Relaxed surfaces of HgNa2Cl4 (Fd-3m)

Miller indices refer to the conventional cell with roughly a = 11.2 Å. A slab's termination, or an adsorbate's site, needn't be the most stable one. Unless it was free, the lattice is the bulk crystal's, which may come from another functional.

A (310) slab (72 Cl, 18 Hg and 36 Na atoms), relaxed in r2SCAN+rVV10 with the first 48 atoms held:
126
Lattice="11.2201 0 0 0 17.7406 0 0 0 32.4306" pbc="T T F"
Cl 8.466 5.387 13.522
Cl 8.364 14.257 13.522
Na 0 5.322 13.554
Cl 2.754 5.257 13.587
Cl 2.856 14.127 13.587
Na 5.61 14.192 13.554
Hg 7.013 3.548 14.441
Na 8.415 7.983 14.441
Cl 11.169 7.951 14.376
Hg 9.818 12.418 14.441
Cl 5.661 16.821 14.376
Na 8.415 16.854 14.441
Cl 5.661 8.016 14.506
Cl 11.169 16.886 14.506
Na 0 1.774 15.328
Cl 2.754 1.839 15.296
Na 5.61 10.644 15.328
Cl 2.856 10.709 15.296
Cl 8.466 1.709 15.361
Cl 8.364 10.579 15.361
Hg 4.208 0 16.215
Cl 0.051 4.403 16.15
Na 2.805 4.435 16.215
Hg 1.403 8.87 16.215
Na 2.805 13.305 16.215
Cl 5.559 13.273 16.15
Cl 5.559 4.468 16.28
Cl 0.051 13.338 16.28
Cl 2.856 7.031 17.135
Na 5.61 7.096 17.102
Cl 8.364 7.161 17.07
Cl 2.754 15.902 17.135
Na 0 15.967 17.102
Cl 8.466 16.031 17.07
Cl 11.169 0.855 17.924
Cl 5.661 9.725 17.924
Na 8.415 0.887 17.989
Hg 9.818 5.322 17.989
Na 8.415 9.757 17.989
Hg 7.013 14.192 17.989
Cl 5.661 0.92 18.054
Cl 11.169 9.79 18.054
Cl 2.856 3.613 18.844
Cl 2.754 12.483 18.844
Na 5.61 3.548 18.876
Cl 8.364 3.483 18.909
Na 0 12.418 18.876
Cl 8.466 12.353 18.909
Cl 4.911 4.626 7.561
Na 3.868 2.246 7.819
Cl 2.777 7.551 8.077
Na 5.513 7.146 8.199
Cl 8.157 7.736 8.327
Cl 5.522 10.335 8.884
Cl 5.665 1.041 9.191
Cl 0.008 9.995 9.209
Na 2.737 10.005 9.173
Hg 8.53 9.883 9.44
Hg 2.321 5.718 9.527
Cl 8.453 12.345 9.678
Cl 8.527 3.815 9.822
Na 5.785 3.604 9.922
Cl 2.59 3.394 10.049
Na 0.062 12.536 10.101
Cl 2.784 12.512 10.078
Hg 5.451 12.373 10.284
Cl 11.163 15.15 10.703
Cl 5.501 6.227 10.799
Na 8.477 6.371 10.809
Cl 5.834 14.796 10.764
Cl 0.15 6.254 10.907
Na 8.535 14.917 10.908
Hg 9.063 2.132 11.433
Na 5.45 17.621 11.558
Cl 2.76 0.051 11.655
Cl 2.764 8.973 11.701
Na 0.02 8.873 11.758
Cl 8.309 17.601 11.81
Cl 8.504 8.858 11.855
Cl 5.7 2.599 12.52
Cl 0.049 11.519 12.618
Hg 1.386 15.946 12.619
Na 2.846 2.569 12.669
Cl 11.151 2.663 12.734
Hg 4.153 7.172 12.745
Na 2.787 11.559 12.685
Cl 5.542 11.572 12.748
Na 2.787 6.182 19.745
Cl 5.542 6.168 19.683
Hg 4.153 10.568 19.686
Cl 11.151 15.077 19.696
Hg 1.386 1.795 19.812
Cl 0.049 6.222 19.812
Na 2.846 15.172 19.761
Cl 5.7 15.141 19.911
Cl 8.309 0.139 20.621
Cl 8.504 8.883 20.576
Cl 2.764 8.768 20.729
Na 0.02 8.867 20.672
Cl 2.76 17.69 20.776
Na 5.45 0.12 20.873
Hg 9.063 15.608 20.998
Na 8.535 2.824 21.523
Cl 0.15 11.487 21.524
Na 8.477 11.37 21.621
Cl 5.501 11.514 21.631
Cl 11.163 2.591 21.728
Cl 5.834 2.945 21.666
Hg 5.451 5.367 22.146
Na 0.062 5.204 22.33
Cl 2.784 5.229 22.353
Cl 2.59 14.346 22.381
Na 5.785 14.137 22.509
Cl 8.527 13.926 22.608
Cl 8.453 5.395 22.753
Hg 2.321 12.023 22.904
Hg 8.53 7.858 22.99
Cl 0.008 7.746 23.221
Cl 5.665 16.699 23.24
Na 2.737 7.735 23.257
Cl 5.522 7.405 23.547
Cl 8.157 10.005 24.103
Na 5.513 10.595 24.232
Cl 2.777 10.19 24.354
Na 3.868 15.494 24.612
Cl 4.911 13.115 24.87
